Relaxed crystal structures

EuLuSb (I4/mmm), relaxed in r2SCAN:
{"group": "I4/mmm", "cell": {"a": 4.648, "c": 16.793}, "sites": [["Eu", "4e", 0, 0, 0.1762], ["Lu", "4c", 0, 0.5, 0], ["Sb", "4e", 0, 0, 0.3737]]}

LuBeSi (P63/mmc), relaxed in r2SCAN:
{"group": "P6_3/mmc", "cell": {"a": 3.806, "c": 7.768}, "sites": [["Lu", "2a", 0, 0, 0], ["Be", "2c", "1/3", "2/3", 0.25], ["Si", "2d", "1/3", "2/3", 0.75]]}

LuBeGa (P63/mmc), relaxed in r2SCAN:
{"group": "P6_3/mmc", "cell": {"a": 4.079, "c": 7.063}, "sites": [["Lu", "2a", 0, 0, 0], ["Be", "2c", "1/3", "2/3", 0.25], ["Ga", "2d", "1/3", "2/3", 0.75]]}

LuBeGe (P63/mmc), relaxed in r2SCAN:
{"group": "P6_3/mmc", "cell": {"a": 3.847, "c": 7.849}, "sites": [["Lu", "2a", 0, 0, 0], ["Be", "2c", "1/3", "2/3", 0.25], ["Ge", "2d", "1/3", "2/3", 0.75]]}

LiLuSn (F-43m), relaxed in r2SCAN:
{"group": "F-43m", "cell": {"a": 6.451}, "sites": [["Lu", "4a", 0, 0, 0], ["Sn", "4b", 0.5, 0.5, 0.5], ["Li", "4c", 0.25, 0.25, 0.25]]}

LiLuGe (P63mc), relaxed in r2SCAN:
{"group": "P6_3mc", "cell": {"a": 4.32, "c": 6.92}, "sites": [["Lu", "2a", 0, 0, 0], ["Ge", "2b", "1/3", "2/3", 0.2367], ["Li", "2b", "1/3", "2/3", 0.7668]]}
